Relaxed point defects in NbTaNa2Te4 (P-6m2)

Each is one defect in a periodic cell, named by the atoms that it adds and removes. Nearby atoms may have rearranged, and its site needn't be the most stable one. Unless it was free, the lattice is the bulk crystal's, which may come from another functional.

One interstitial Nb atom (Na14Nb8Ta7Te28, charge -1), loosely relaxed in r2SCAN+rVV10:
57
Lattice="7.5788 6.5634 0 -1.8947 9.8451 0 0 0 16.0374" pbc="T T T"
Te 1.924 5.467 1.742
Te -0.015 8.778 1.742
Te 1.895 12.031 1.747
Te 5.662 12.012 1.739
Te -0.004 2.204 1.761
Te 5.698 5.468 1.762
Te 3.77 8.741 1.763
Na -0.001 6.561 3.776
Na 1.994 3.322 3.993
Na 3.899 6.547 4.022
Na 7.537 6.676 4.017
Na 5.605 9.756 4.003
Na 1.804 9.891 4.03
Na 3.776 13.025 4.026
Te -0.036 4.452 5.956
Te 1.814 7.528 5.994
Te 5.802 14.22 5.979
Te 3.92 4.413 6.273
Te 3.749 10.788 6.287
Te -0.093 11.066 6.276
Te 5.687 7.672 6.406
Ta 1.64 3.849 8.003
Ta -0.042 6.48 8.002
Ta 3.41 6.578 8
Ta 1.478 9.319 8.002
Ta -1.699 9.474 8.002
Ta 5.938 10.225 8.006
Nb 1.912 12.031 8.006
Ta 4.458 13.049 8.005
Te 5.685 7.669 9.601
Te 3.918 4.42 9.734
Te 3.755 10.797 9.728
Te -0.093 11.063 9.731
Te 1.815 7.529 10.009
Te 5.804 14.223 10.027
Te -0.035 4.454 10.051
Na 1.996 3.325 12.01
Na 3.895 6.55 11.988
Na 7.542 6.679 11.995
Na 5.604 9.753 12.004
Na 1.806 9.889 11.974
Na 3.777 13.034 11.988
Na 0.001 6.561 12.231
Te -0.003 2.208 14.248
Te 5.698 5.469 14.244
Te 3.769 8.741 14.247
Te 1.925 5.467 14.268
Te -0.013 8.777 14.266
Te 1.892 12.031 14.257
Te 5.664 12.011 14.268
Nb 1.896 3.284 16.024
Nb 0.002 6.568 16.023
Nb 3.813 6.564 16.023
Nb 7.567 6.588 16.021
Nb 1.894 9.848 16.022
Nb 5.667 9.826 16.023
Nb 3.785 13.136 16.02

One interstitial Nb atom (Na14Nb8Ta7Te28, charge -3), loosely relaxed in r2SCAN+rVV10:
57
Lattice="7.5788 6.5634 0 -1.8947 9.8451 0 0 0 16.0374" pbc="T T T"
Nb 1.878 3.298 0
Nb 0.002 6.636 0.001
Nb 7.518 6.626 0.001
Nb 3.751 6.703 0.001
Nb 1.906 9.835 0.001
Nb 5.504 9.838 0.001
Nb 3.697 13.12 0
Te -0.09 2.272 1.747
Te 5.652 12.054 1.741
Te 1.896 5.508 1.755
Te 5.608 5.499 1.753
Te -0.037 8.816 1.776
Te 1.827 12.012 1.784
Te 3.716 8.785 1.88
Na 0.019 6.611 3.89
Na 7.409 6.694 3.885
Na 3.71 13.047 3.893
Na 1.856 3.338 3.955
Na 3.794 6.5 4.127
Na 5.702 9.92 4.095
Na 1.812 9.868 4.239
Te 5.591 14.284 5.84
Te -0.356 11.077 6.098
Te 3.833 4.117 6.233
Te 0.134 4.589 6.19
Te 1.829 7.528 6.252
Te 5.581 7.748 6.344
Te 3.866 11.032 6.259
Ta 1.806 3.279 8.021
Ta 3.846 6.174 8.02
Ta -0.424 6.878 8.018
Ta 3.495 8.885 8.016
Nb 0.843 9.587 8.021
Ta 5.924 10.25 8.019
Ta 4.179 13.318 8.018
Ta 5.51 16.061 8.019
Te 5.579 7.748 9.694
Te 3.834 4.12 9.809
Te 0.131 4.589 9.85
Te 1.83 7.527 9.783
Te 3.861 11.033 9.775
Te -0.359 11.075 9.942
Te 5.591 14.282 10.198
Na 1.811 9.865 11.794
Na 3.792 6.504 11.918
Na 5.7 9.922 11.941
Na 1.857 3.338 12.083
Na 0.019 6.611 12.148
Na 3.71 13.048 12.148
Na 7.409 6.691 12.156
Te 3.717 8.786 14.159
Te -0.09 2.272 14.291
Te 1.895 5.508 14.284
Te 5.607 5.5 14.286
Te -0.037 8.816 14.262
Te 1.827 12.012 14.254
Te 5.652 12.053 14.298

One interstitial Te atom (Na14Nb7Ta7Te29, charge +2), loosely relaxed in r2SCAN+rVV10:
57
Lattice="7.5788 6.5634 0 -1.8947 9.8451 0 0 0 16.0374" pbc="T T T"
Te 0.015 2.204 1.744
Te 5.712 5.455 1.722
Te -0.085 8.755 1.669
Te 3.893 8.764 1.687
Te 1.91 12.028 1.663
Te 5.673 12.026 1.715
Te 1.907 5.502 1.786
Na 1.905 8.177 3.535
Na 1.922 3.31 3.928
Na -1.769 9.871 3.946
Na 3.732 13.047 3.935
Na -0.283 6.382 4.019
Na 4.086 6.365 4.006
Na 5.63 9.804 3.986
Te 1.757 10.696 4.819
Te 3.8 4.374 6.293
Te 5.658 14.292 6.302
Te 0.07 4.464 6.38
Te 1.909 7.606 6.424
Te 5.6 7.673 6.39
Te 1.432 1.338 6.527
Te 4.151 11.104 6.497
Ta 1.836 10.073 7.852
Ta 3.798 6.447 8.144
Ta -0.077 6.624 8.124
Ta 3.764 13.303 8.144
Ta 1.985 3.445 8.165
Ta 7.421 6.483 8.184
Ta 5.849 9.83 8.172
Te 1.897 7.823 9.71
Te -0.017 10.975 9.815
Te 3.777 10.979 9.763
Te 0.06 4.461 9.918
Te 5.613 7.664 9.925
Te 3.814 4.386 10.002
Te 5.684 14.217 9.968
Na 0.015 0.027 12.105
Na 1.912 3.264 12.121
Na 0.065 6.627 12.105
Na 3.744 6.621 12.107
Na 1.896 9.873 12.078
Na 5.671 9.88 12.084
Na 3.795 13.087 12.134
Te 0.022 2.212 14.225
Te 1.911 5.487 14.249
Te 5.676 5.481 14.223
Te -0.002 8.751 14.245
Te 3.806 8.754 14.244
Te 5.708 12.042 14.228
Te 1.893 12.021 14.257
Nb 1.897 3.316 16.007
Nb 0.012 6.553 15.997
Nb 3.809 6.559 16.008
Nb 7.558 6.598 15.977
Nb 1.903 9.825 16.009
Nb 5.729 9.86 15.98
Nb 3.807 13.144 15.974

One interstitial Te atom (Na14Nb7Ta7Te29, charge -2), loosely relaxed in r2SCAN+rVV10:
57
Lattice="7.5788 6.5634 0 -1.8947 9.8451 0 0 0 16.0374" pbc="T T T"
Nb 1.829 3.289 -0.001
Nb -0.094 6.596 -0.001
Nb 3.695 6.642 0
Nb 7.488 6.559 -0.001
Nb 5.578 9.861 -0.001
Nb 3.717 13.07 -0.001
Te -0.094 2.198 1.738
Te 5.543 5.431 1.724
Te 1.814 5.516 1.737
Te -0.068 8.77 1.773
Te 3.709 8.784 1.816
Te 1.828 12.003 1.776
Te 5.628 12.034 1.784
Na 1.898 3.441 3.814
Na 7.295 6.397 3.795
Na 3.722 6.474 4.046
Na -0.057 6.655 4.002
Na 3.822 13.119 4.023
Na 5.78 9.752 4.063
Na 1.896 9.94 4.391
Te 1.285 1.3 5.586
Te 0.12 4.441 6.111
Te 3.777 4.116 6.217
Te 1.896 7.464 6.215
Te 4.11 11.12 6.242
Te 5.781 14.41 6.304
Te 5.461 7.689 6.365
Ta 0.104 0.343 8.019
Ta 1.72 3.15 8.023
Ta 3.658 6.188 8.023
Ta 0.01 6.418 8.02
Ta 3.381 9.021 8.018
Ta 6.048 10.008 8.022
Te 1.076 10.475 8.011
Ta 3.938 13.292 8.021
Te 5.462 7.69 9.676
Te 5.782 14.411 9.736
Te 3.778 4.117 9.827
Te 1.893 7.469 9.823
Te 4.099 11.118 9.799
Te 0.119 4.442 9.931
Te 1.299 1.302 10.444
Na 1.884 9.925 11.687
Na 3.717 6.475 11.992
Na -0.059 6.656 12.037
Na 5.774 9.768 11.979
Na 3.822 13.118 12.017
Na 1.898 3.444 12.223
Na 7.276 6.415 12.226
Te 3.711 8.782 14.219
Te -0.096 2.198 14.298
Te 5.543 5.431 14.311
Te 1.814 5.516 14.299
Te -0.073 8.77 14.259
Te 1.828 12.006 14.259
Te 5.627 12.034 14.253
Nb 1.838 9.837 16.034

One interstitial Te atom (Na14Nb7Ta7Te29, charge -1, atomic moments summing to 0.7 μB), loosely relaxed in r2SCAN+rVV10:
57
Lattice="7.5788 6.5634 0 -1.8947 9.8451 0 0 0 16.0374" pbc="T T T"
Nb 1.839 3.298 0
Nb -0.083 6.609 0
Nb 3.707 6.638 0.001
Nb 7.503 6.561 0
Nb 1.841 9.844 0
Nb 5.584 9.865 0
Nb 3.725 13.078 0
Te -0.087 2.204 1.734
Te 5.561 5.439 1.729
Te 1.818 5.523 1.737
Te -0.06 8.778 1.781
Te 3.715 8.784 1.812
Te 1.833 12.01 1.776
Te 5.638 12.038 1.777
Na 1.896 3.455 3.806
Na 7.314 6.449 3.805
Na 3.73 6.491 4.006
Na -0.066 6.638 3.987
Na 5.783 9.771 4.047
Na 3.82 13.105 3.984
Na 1.856 9.93 4.343
Te 1.282 1.361 5.649
Te 3.806 4.128 6.205
Te 0.115 4.44 6.174
Te 1.891 7.443 6.193
Te 4.087 11.089 6.225
Te 5.752 14.407 6.288
Te 5.457 7.672 6.361
Ta 0.067 0.307 8.02
Ta 1.795 3.09 8.019
Ta 3.648 6.179 8.021
Ta -0.024 6.488 8.02
Ta 3.356 8.996 8.019
Ta 5.989 9.986 8.02
Te 1.071 10.409 8.013
Ta 3.928 13.248 8.019
Te 5.459 7.673 9.68
Te 3.806 4.127 9.834
Te 1.89 7.446 9.846
Te 4.085 11.088 9.814
Te 5.752 14.405 9.751
Te 0.115 4.438 9.866
Te 1.293 1.357 10.385
Na 1.86 9.924 11.71
Na 3.727 6.489 12.031
Na 5.781 9.776 11.994
Na -0.067 6.638 12.051
Na 3.82 13.104 12.055
Na 1.894 3.453 12.232
Na 7.312 6.452 12.228
Te 3.715 8.783 14.226
Te -0.086 2.203 14.303
Te 5.561 5.439 14.309
Te 1.818 5.523 14.3
Te -0.061 8.777 14.257
Te 1.833 12.011 14.262
Te 5.638 12.038 14.261

Na in place of one Ta atom (Na15Nb7Ta6Te28, charge -2), relaxed in r2SCAN+rVV10:
56
Lattice="7.5788 6.5634 0 -1.8947 9.8451 0 0 0 16.0374" pbc="T T T"
Nb 0.009 6.564 -0.002
Nb 7.576 6.564 -0.002
Nb 5.695 9.822 -0.001
Te 0.018 2.173 1.781
Te 1.899 5.461 1.78
Te 5.687 5.49 1.787
Te -0.019 8.746 1.779
Te 3.772 8.743 1.761
Te 1.902 12.042 1.762
Te 5.685 12.019 1.754
Na -0.065 6.499 4.042
Na 1.84 9.847 4.018
Na 5.685 9.794 3.993
Na 3.815 13.153 4.013
Na 1.985 3.279 4.079
Na 3.759 6.627 4.081
Na 0.007 0.014 4.272
Te 3.786 10.919 6.089
Te 0.001 4.26 6.228
Te 1.755 7.668 6.25
Te 5.551 7.754 6.248
Te 5.683 14.057 6.23
Te 3.895 4.462 6.284
Te 0.16 11.039 6.28
Ta 1.986 3.44 8.017
Ta 0.013 6.366 8.017
Ta 3.61 6.659 8.017
Ta 2.113 9.854 8.017
Ta 5.507 10.025 8.017
Ta 3.805 12.88 8.017
Na 5.686 16.386 8.015
Te 0.001 4.261 9.806
Te 3.895 4.462 9.75
Te 1.754 7.668 9.784
Te 5.551 7.754 9.788
Te 0.161 11.039 9.753
Te 5.685 14.057 9.804
Te 3.785 10.92 9.944
Na 0.009 0.018 11.76
Na 1.986 3.28 11.955
Na -0.065 6.5 11.993
Na 3.759 6.627 11.954
Na 1.84 9.847 12.016
Na 5.683 9.795 12.042
Na 3.816 13.154 12.02
Te 5.688 5.49 14.246
Te 0.016 2.174 14.252
Te 1.898 5.462 14.254
Te -0.02 8.746 14.255
Te 3.773 8.743 14.274
Te 1.904 12.042 14.271
Te 5.685 12.019 14.28
Nb 1.897 3.282 16.035
Nb 3.792 6.555 16.035
Nb 1.875 9.847 16.036
Nb 3.799 13.155 16.036

Na in place of one Ta atom (Na15Nb7Ta6Te28, charge -1, atomic moments summing to 0.6 μB), loosely relaxed in r2SCAN+rVV10:
56
Lattice="7.5788 6.5634 0 -1.8947 9.8451 0 0 0 16.0374" pbc="T T T"
Nb 5.694 9.823 -0.002
Nb 3.799 13.152 -0.002
Te 0.022 2.174 1.776
Te 1.893 5.465 1.777
Te 5.683 5.492 1.78
Te -0.02 8.738 1.777
Te 3.768 8.743 1.757
Te 1.9 12.044 1.761
Te 5.686 12.018 1.755
Na 5.704 9.785 3.941
Na 1.972 3.294 4.046
Na -0.047 6.494 4.028
Na 3.747 6.62 4.041
Na 1.834 9.844 3.963
Na 3.819 13.172 3.964
Na -1.888 9.848 4.205
Te 3.799 10.919 6.01
Te 5.547 7.744 6.23
Te 5.68 14.05 6.229
Te -0.011 4.24 6.261
Te 3.911 4.46 6.308
Te 1.757 7.709 6.274
Te 0.155 11.036 6.261
Ta 2.016 3.379 8.017
Ta -0.017 6.379 8.016
Ta 3.649 6.695 8.017
Ta 2.157 9.976 8.017
Ta 5.414 9.987 8.017
Ta 3.823 12.811 8.017
Na 5.68 16.39 8.018
Te 3.911 4.462 9.726
Te -0.01 4.241 9.774
Te 1.757 7.708 9.759
Te 5.545 7.745 9.804
Te 0.156 11.035 9.774
Te 5.682 14.049 9.804
Te 3.799 10.919 10.024
Na -1.889 9.847 11.828
Na 1.972 3.293 11.989
Na -0.047 6.495 12.007
Na 3.746 6.621 11.994
Na 1.836 9.844 12.07
Na 5.704 9.786 12.093
Na 3.82 13.172 12.069
Te 0.021 2.174 14.258
Te 1.893 5.466 14.256
Te 5.683 5.491 14.254
Te -0.02 8.739 14.257
Te 3.769 8.743 14.277
Te 1.901 12.045 14.272
Te 5.686 12.018 14.279
Nb 0 -0.001 16.036
Nb 1.899 3.287 16.035
Nb 0.003 6.56 16.036
Nb 3.787 6.557 16.035
Nb 1.871 9.85 16.035

Na in place of one Ta atom (Na15Nb7Ta6Te28, charge -3, atomic moments summing to 0.7 μB), relaxed in r2SCAN+rVV10:
56
Lattice="7.5788 6.5634 0 -1.8947 9.8451 0 0 0 16.0374" pbc="T T T"
Nb -1.89 9.835 -0.001
Nb 3.819 13.175 -0.002
Te 0.024 2.163 1.794
Te 1.898 5.464 1.793
Te 5.685 5.501 1.791
Te -0.037 8.739 1.81
Te 3.767 8.755 1.754
Te 1.907 12.039 1.753
Te 5.699 12.016 1.754
Na 1.843 9.846 4.011
Na 5.686 9.793 3.987
Na 3.815 13.154 4
Na 1.987 3.279 4.075
Na -0.061 6.492 4.055
Na 3.754 6.637 4.075
Na 0.005 0.013 4.279
Te 3.788 10.922 6.083
Te 0.004 4.255 6.239
Te 5.55 7.752 6.241
Te 5.675 14.055 6.23
Te 3.895 4.466 6.276
Te 1.758 7.67 6.253
Te 0.166 11.038 6.268
Ta 2.004 3.431 8.017
Ta 0.008 6.375 8.017
Ta 3.616 6.658 8.017
Na -1.887 9.831 8.016
Ta 2.124 9.863 8.017
Ta 5.495 10.014 8.017
Ta 3.787 12.878 8.018
Te 0.004 4.254 9.795
Te 3.894 4.466 9.758
Te 1.757 7.67 9.781
Te 5.551 7.752 9.793
Te 0.166 11.038 9.765
Te 5.676 14.057 9.804
Te 3.788 10.921 9.952
Na 0.006 0.015 11.755
Na 1.987 3.28 11.959
Na -0.061 6.492 11.979
Na 3.756 6.638 11.959
Na 1.843 9.846 12.023
Na 5.686 9.793 12.047
Na 3.816 13.155 12.033
Te 0.024 2.162 14.24
Te 1.897 5.465 14.24
Te 5.686 5.502 14.243
Te -0.037 8.739 14.224
Te 3.767 8.755 14.28
Te 1.908 12.04 14.281
Te 5.699 12.016 14.281
Nb 1.883 3.288 16.035
Nb 0.019 6.577 16.036
Nb 3.776 6.557 16.036
Nb 1.818 9.82 16.035
Nb 5.724 9.814 16.035

Na in place of one Nb atom (Na15Nb6Ta7Te28, charge -2), relaxed in r2SCAN+rVV10:
56
Lattice="7.5788 6.5634 0 -1.8947 9.8451 0 0 0 16.0374" pbc="T T T"
Te -0.002 2.341 1.808
Te 5.547 5.386 1.759
Te 0.126 8.663 1.792
Te 3.91 8.742 1.781
Te 1.811 11.952 1.759
Te 5.673 12.133 1.803
Te 1.892 5.484 1.881
Na 5.681 16.399 3.779
Na 1.872 3.269 3.997
Na 0.008 6.596 4.015
Na 3.827 6.555 3.992
Na 1.92 9.784 3.957
Na 5.742 9.902 3.982
Na 3.712 13.137 3.956
Te 5.703 7.661 6.246
Te -0.009 10.923 6.24
Te 5.668 14.232 6.245
Te 0.001 4.387 6.272
Te 3.78 4.371 6.264
Te 1.909 7.661 6.267
Te 3.786 10.943 6.255
Ta 1.887 3.253 8.015
Ta -0.014 6.583 8.015
Ta 3.811 6.564 8.014
Ta 5.678 9.839 8.015
Ta 1.882 9.852 8.015
Ta 3.784 13.129 8.015
Ta 5.683 16.404 8.016
Te 0 4.387 9.758
Te 3.78 4.373 9.767
Te 1.91 7.661 9.763
Te 5.701 7.661 9.784
Te -0.009 10.922 9.79
Te 3.787 10.943 9.776
Te 5.669 14.231 9.785
Na 1.872 3.27 12.033
Na 0.007 6.596 12.015
Na 3.828 6.555 12.042
Na 1.92 9.784 12.074
Na 5.74 9.903 12.051
Na 3.712 13.139 12.075
Na 5.68 16.401 12.248
Te -0.002 2.341 14.224
Te 1.892 5.483 14.151
Te 0.126 8.664 14.238
Te 5.672 12.132 14.228
Te 5.548 5.386 14.273
Te 3.91 8.742 14.251
Te 1.811 11.952 14.273
Na 0.012 0.025 16.035
Nb 1.909 3.461 16.035
Nb 0.105 6.412 16.033
Nb 3.616 6.562 16.034
Nb 2.06 9.772 16.035
Nb 5.655 10.029 16.035
Nb 3.702 12.983 16.035

Na in place of one Nb atom (Na15Nb6Ta7Te28, charge -1, atomic moments summing to 0.8 μB), loosely relaxed in r2SCAN+rVV10:
56
Lattice="7.5788 6.5634 0 -1.8947 9.8451 0 0 0 16.0374" pbc="T T T"
Te 1.819 11.952 1.746
Te -0.002 2.336 1.814
Te 5.556 5.393 1.793
Te 0.119 8.678 1.816
Te 3.908 8.722 1.761
Te 5.662 12.139 1.775
Te 1.894 5.484 1.892
Na 7.576 6.563 3.841
Na 1.875 3.266 4.031
Na -0.003 6.593 4.045
Na 3.823 6.557 4.037
Na 1.935 9.788 3.993
Na 5.724 9.903 4.01
Na 3.718 13.124 3.992
Te -0.001 10.924 6.244
Te 5.672 14.229 6.248
Te 0.003 4.389 6.27
Te 3.777 4.37 6.266
Te 1.905 7.66 6.267
Te 5.702 7.665 6.252
Te 3.788 10.943 6.26
Ta 1.885 3.253 8.015
Ta -0.014 6.581 8.015
Ta 3.807 6.563 8.015
Ta -1.892 9.842 8.016
Ta 1.886 9.849 8.015
Ta 5.682 9.843 8.016
Ta 3.785 13.132 8.016
Te 0.004 4.389 9.76
Te 3.777 4.37 9.765
Te 1.905 7.66 9.762
Te 5.701 7.664 9.779
Te -0.001 10.924 9.788
Te 3.788 10.944 9.771
Te 5.673 14.229 9.783
Na 1.873 3.265 12
Na -0.002 6.594 11.984
Na 3.823 6.558 11.994
Na 1.935 9.788 12.038
Na 5.725 9.903 12.021
Na 3.719 13.125 12.039
Na 7.574 6.563 12.192
Te 1.894 5.484 14.139
Te -0.003 2.335 14.218
Te 5.555 5.393 14.238
Te 0.118 8.677 14.215
Te 3.908 8.722 14.269
Te 1.819 11.953 14.285
Te 5.662 12.139 14.255
Na 0.007 0.015 16.035
Nb 1.891 3.457 16.034
Nb 0.13 6.47 16.034
Nb 3.642 6.49 16.034
Nb 2.007 9.741 16.033
Nb 5.704 10.001 16.034
Nb 3.674 13.063 16.034

Na in place of one Nb atom (Na15Nb6Ta7Te28, charge -3, atomic moments summing to 0.8 μB), loosely relaxed in r2SCAN+rVV10:
56
Lattice="7.5788 6.5634 0 -1.8947 9.8451 0 0 0 16.0374" pbc="T T T"
Te 0.011 2.322 1.816
Te 5.557 5.4 1.786
Te 0.11 8.682 1.817
Te 3.904 8.743 1.774
Te 1.822 11.947 1.762
Te 5.663 12.129 1.775
Te 1.895 5.481 1.87
Na 7.572 6.559 3.765
Na 1.935 9.785 3.929
Na 5.735 9.911 3.941
Na 3.715 13.122 3.922
Na 1.884 3.273 3.973
Na 0.001 6.583 3.974
Na 3.813 6.562 3.965
Te 5.696 7.661 6.247
Te -0.005 10.922 6.241
Te 5.67 14.227 6.244
Te -0.002 4.386 6.267
Te 3.782 4.371 6.261
Te 1.902 7.66 6.262
Te 3.786 10.944 6.255
Ta 1.886 3.256 8.015
Ta -0.015 6.58 8.015
Ta 3.802 6.563 8.015
Ta 1.884 9.848 8.016
Ta 5.678 9.84 8.016
Ta 3.785 13.129 8.016
Ta 5.682 16.404 8.016
Te -0.002 4.386 9.763
Te 3.781 4.37 9.77
Te 1.902 7.661 9.768
Te 5.695 7.661 9.784
Te -0.005 10.923 9.79
Te 3.785 10.944 9.777
Te 5.671 14.227 9.787
Na 1.881 3.274 12.06
Na 0.001 6.585 12.056
Na 3.813 6.56 12.066
Na 1.934 9.785 12.102
Na 5.736 9.91 12.089
Na 3.716 13.125 12.109
Na 7.572 6.559 12.264
Te 0.01 2.322 14.214
Te 5.558 5.401 14.246
Te 1.895 5.481 14.161
Te 0.11 8.684 14.214
Te 3.904 8.742 14.256
Te 1.824 11.948 14.268
Te 5.663 12.129 14.255
Na 0.007 0.014 16.034
Nb 1.932 3.448 16.034
Nb 0.122 6.453 16.034
Nb 3.627 6.554 16.034
Nb 2.034 9.768 16.034
Nb 5.68 9.993 16.034
Nb 3.678 13.025 16.034

Na in place of one Te atom (Na15Nb7Ta7Te27, charge +1), relaxed in r2SCAN+rVV10:
56
Lattice="7.5788 6.5634 0 -1.8947 9.8451 0 0 0 16.0374" pbc="T T T"
Nb 0.001 6.571 0.008
Nb 3.827 6.579 0.005
Nb 1.891 9.871 0.008
Nb 3.792 13.135 0.028
Te 1.874 5.42 1.755
Te 5.75 5.544 1.769
Te -0.037 8.827 1.752
Te 3.872 8.768 1.766
Te 5.726 11.945 1.763
Te 1.788 12.052 1.772
Na -0.048 2.186 2.25
Na 0.02 6.558 3.988
Na 3.794 6.587 3.993
Na 1.883 9.853 3.997
Na 3.796 13.131 3.963
Na 2.087 3.412 4.16
Na 5.47 9.979 4.174
Na 5.696 16.184 4.165
Te 0.003 4.378 6.241
Te 1.894 7.674 6.245
Te 5.697 7.684 6.239
Te -0.007 10.956 6.244
Te 3.836 4.419 6.288
Te 3.741 10.987 6.294
Te 5.686 14.185 6.285
Ta -0.001 0.006 8.004
Ta 1.896 3.295 8.003
Ta 0.014 6.562 8.012
Ta 3.796 6.601 8.009
Ta 1.869 9.845 8.014
Ta 5.676 9.858 8.004
Ta 3.794 13.146 8.045
Te -0.001 4.383 9.76
Te 3.79 4.409 9.772
Te 1.9 7.672 9.772
Te 5.693 7.677 9.762
Te 3.775 10.946 9.771
Te -0.004 10.956 9.763
Te 5.704 14.233 9.776
Na 1.903 3.301 11.99
Na 0.013 6.561 12.007
Na 3.799 6.58 12.007
Na -1.894 9.843 11.994
Na 1.884 9.864 12.005
Na 5.665 9.864 11.988
Na 3.797 13.134 11.99
Te -0.009 2.198 14.163
Te 1.908 5.465 14.271
Te 5.699 5.459 14.264
Te 0.001 8.754 14.256
Te 3.782 8.759 14.253
Te 5.681 12.039 14.265
Te 1.894 12.065 14.277
Nb 0.006 0.098 15.945
Nb 5.738 9.804 15.944
Nb 1.804 3.237 15.967

Na in place of one Te atom (Na15Nb7Ta7Te27, charge -1, atomic moments summing to 1.8 μB), loosely relaxed in r2SCAN+rVV10:
56
Lattice="7.5788 6.5634 0 -1.8947 9.8451 0 0 0 16.0374" pbc="T T T"
Nb 0.007 6.605 0.003
Nb 3.78 6.584 0
Nb 1.91 9.853 0.001
Te 1.872 5.44 1.768
Te 5.7 5.495 1.773
Te -0.023 8.819 1.776
Te 3.842 8.761 1.78
Te 1.866 12.046 1.783
Te 5.708 12.009 1.779
Na 0.001 2.114 1.933
Na 3.792 13.122 3.939
Na 0.014 6.577 3.959
Na 3.779 6.574 3.952
Na 1.897 9.849 3.96
Na 1.988 3.356 4.057
Na 5.589 9.92 4.064
Na 5.673 16.275 4.078
Te 0.003 4.379 6.248
Te 5.674 7.656 6.245
Te 0.005 10.932 6.248
Te 3.809 4.382 6.271
Te 1.896 7.655 6.258
Te 3.771 10.949 6.276
Te 5.684 14.199 6.273
Ta 1.887 3.27 8.006
Ta 0 6.551 8.02
Ta 3.792 6.56 8.022
Ta 7.572 6.567 8.007
Ta 1.885 9.837 8.02
Ta 5.687 9.834 8.007
Ta 3.789 13.124 8.037
Te 0.002 4.365 9.775
Te 3.772 4.369 9.782
Te 1.896 7.656 9.771
Te 5.688 7.66 9.777
Te -0.006 10.937 9.776
Te 3.797 10.923 9.778
Te 5.694 14.233 9.78
Na 0.015 6.58 12.021
Na 3.776 6.572 12.032
Na 1.903 9.844 12.03
Na 3.791 13.125 12.018
Na 1.865 3.266 12.097
Na 7.572 6.584 12.094
Na 5.712 9.84 12.091
Te 5.623 5.438 14.218
Te 1.89 5.51 14.239
Te 0.04 8.746 14.216
Te 3.757 8.739 14.227
Te 1.954 12.015 14.225
Te 5.696 12.105 14.221
Te -0.009 2.183 14.356
Nb 5.582 9.915 15.949
Nb 5.668 16.295 15.936
Nb 2 3.322 15.95
Nb 3.804 13.122 16.032

Na in place of one Te atom (Na15Nb7Ta7Te27, charge -2, atomic moments summing to 0.4 μB), relaxed in r2SCAN+rVV10:
56
Lattice="7.5788 6.5634 0 -1.8947 9.8451 0 0 0 16.0374" pbc="T T T"
Nb 3.793 13.137 -0.001
Te 3.949 8.799 1.724
Te 1.746 12.062 1.725
Te 1.849 5.492 1.766
Te 5.735 5.522 1.759
Te -0.043 8.814 1.754
Te 5.73 12.021 1.783
Na 0.003 1.992 2.065
Na 3.805 6.606 3.93
Na 1.904 9.856 3.904
Na 3.759 13.115 3.909
Na 0.005 6.586 3.972
Na 1.938 3.356 4.066
Na 5.646 9.909 4.082
Na 5.681 16.252 4.122
Te 0.001 4.39 6.265
Te 3.796 4.388 6.27
Te 5.675 7.642 6.266
Te 1.893 7.658 6.264
Te 0.009 10.925 6.253
Te 3.766 10.94 6.265
Te 5.674 14.179 6.286
Ta 1.885 3.264 8.016
Ta 0.003 6.559 8.043
Ta 3.775 6.56 8.04
Ta -1.884 9.842 8.018
Ta 1.886 9.837 8.035
Ta 5.69 9.837 8.012
Ta 3.767 13.104 8.037
Te 0.001 4.364 9.785
Te 3.776 4.371 9.789
Te 1.894 7.661 9.797
Te 5.689 7.652 9.78
Te 0.002 10.936 9.794
Te 3.796 10.918 9.786
Te 5.668 14.215 9.786
Na -0.001 6.573 12.014
Na 3.748 13.097 12.034
Na 1.886 3.278 12.076
Na 3.791 6.601 12.058
Na 5.712 9.841 12.057
Na 1.944 9.86 12.081
Na 5.683 16.39 12.051
Te 0.003 2.136 14.203
Te 5.644 5.425 14.21
Te 1.894 5.506 14.23
Te 0.047 8.736 14.19
Te 5.676 12.077 14.209
Te 3.858 8.794 14.286
Te 1.851 12.046 14.294
Nb 5.686 16.33 15.887
Nb 1.72 3.371 15.963
Nb -0.015 6.601 16.008
Nb 3.807 6.556 16.021
Nb 1.888 9.827 16.028
Nb 5.878 9.963 15.957

Ta in place of one Na atom (Na13Nb7Ta8Te28, charge +2, atomic moments summing to 1.3 μB), loosely relaxed in r2SCAN+rVV10:
56
Lattice="7.5788 6.5634 0 -1.8947 9.8451 0 0 0 16.0374" pbc="T T T"
Nb 0.001 0.001 0.105
Nb 1.897 3.254 0.094
Nb -0.02 6.586 0.095
Nb 3.82 6.573 0.093
Nb 5.683 9.823 0.094
Nb 1.865 9.865 0.096
Nb 3.815 13.148 0.093
Te 1.895 5.467 1.821
Te 3.769 8.754 1.842
Te 1.909 12.044 1.845
Te 5.688 12.019 1.844
Te -0.005 2.143 1.921
Te 5.724 5.49 1.924
Te -0.038 8.777 1.928
Na 1.895 3.303 3.996
Na 0.025 6.547 3.999
Na 3.761 6.552 3.996
Ta 7.576 6.563 4.044
Na 1.924 9.853 4.016
Na 5.663 9.861 4.013
Na 3.786 13.103 4.015
Te 5.704 7.64 6.108
Te -0.024 10.921 6.11
Te 5.689 14.245 6.11
Te -0.004 4.39 6.181
Te 3.773 4.365 6.179
Te 1.915 7.653 6.184
Te 3.789 10.943 6.201
Ta 1.87 3.256 7.918
Ta 3.818 6.542 7.919
Ta 0 6.583 7.921
Ta 1.867 9.835 7.92
Ta 5.702 9.821 7.916
Ta 3.785 13.157 7.918
Ta 5.679 16.403 7.89
Te -0.003 4.385 9.681
Te 3.777 4.364 9.688
Te 5.698 7.648 9.676
Te 1.913 7.654 9.681
Te -0.017 10.926 9.679
Te 3.792 10.943 9.669
Te 5.685 14.233 9.676
Na 0 0.001 12.033
Na 1.88 3.277 12.038
Na 0.005 6.577 12.035
Na 3.799 6.554 12.039
Na 5.68 9.832 12.022
Na 1.887 9.854 12.019
Na 3.803 13.13 12.02
Te -0.002 2.177 14.36
Te 1.895 5.467 14.367
Te 5.697 5.475 14.354
Te -0.012 8.759 14.358
Te 3.773 8.755 14.358
Te 1.904 12.042 14.351
Te 5.686 12.021 14.355
